Relaxed structures: LaRh2Si2N

Superlattices of LaRh2Si2N and LaRh2Si2O were built with (001) interfaces. Each has n planes of N and then n of O, and n was varied. Indices refer to the conventional cell of the ordered crystal (I4/mmm). Each stands free: its atoms and lattice relaxed, so the two kinds of layer share one in-plane lattice. The two pure crystals are given unstrained, in the same structure.

LaRh2Si2N (I4/mmm), relaxed in PBEsol (Quantum ESPRESSO):
{"group": "I4/mmm", "cell": {"a": 3.999, "c": 11.717}, "sites": [["La", "2a", 0, 0, 0], ["N", "2b", 0, 0, 0.5], ["Rh", "4d", 0, 0.5, 0.25], ["Si", "4e", 0, 0, 0.3528]]}

La2Rh4Si4ON (P4/mmm), 1 + 1 superlattice, relaxed in PBEsol (Quantum ESPRESSO):
{"group": "P4/mmm", "cell": {"a": 4.017, "c": 11.667}, "sites": [["La", "1a", 0, 0, 0], ["La", "1d", 0.5, 0.5, 0.5], ["N", "1b", 0, 0, 0.5], ["O", "1c", 0.5, 0.5, 0], ["Rh", "4i", 0, 0.5, 0.2472], ["Si", "2g", 0, 0, 0.3522], ["Si", "2h", 0.5, 0.5, 0.1498]]}

La2Rh4Si4ON (P4/nmm), 2 + 2 superlattice, relaxed in PBEsol (Quantum ESPRESSO):
{"group": "P4/nmm", "origin": 2, "cell": {"a": 4.015, "c": 23.335}, "sites": [["La", "2c", 0.25, 0.25, 0.1235], ["La", "2c", 0.25, 0.25, 0.6253], ["N", "2c", 0.25, 0.25, 0.3747], ["O", "2c", 0.25, 0.25, 0.8751], ["Rh", "2a", 0.25, 0.75, 0], ["Rh", "2b", 0.25, 0.75, 0.5], ["Rh", "4f", 0.25, 0.75, 0.2484], ["Si", "2c", 0.25, 0.25, 0.3008], ["Si", "2c", 0.25, 0.25, 0.4486], ["Si", "2c", 0.25, 0.25, 0.8004], ["Si", "2c", 0.25, 0.25, 0.9499]]}

LaRh2Si2O (I4/mmm), unstable to distortion according to a learned potential, relaxed in PBEsol (Quantum ESPRESSO):
{"group": "I4/mmm", "cell": {"a": 4.035, "c": 11.587}, "sites": [["La", "2a", 0, 0, 0], ["O", "2b", 0, 0, 0.5], ["Rh", "4d", 0, 0.5, 0.25], ["Si", "4e", 0, 0, 0.3498]]}
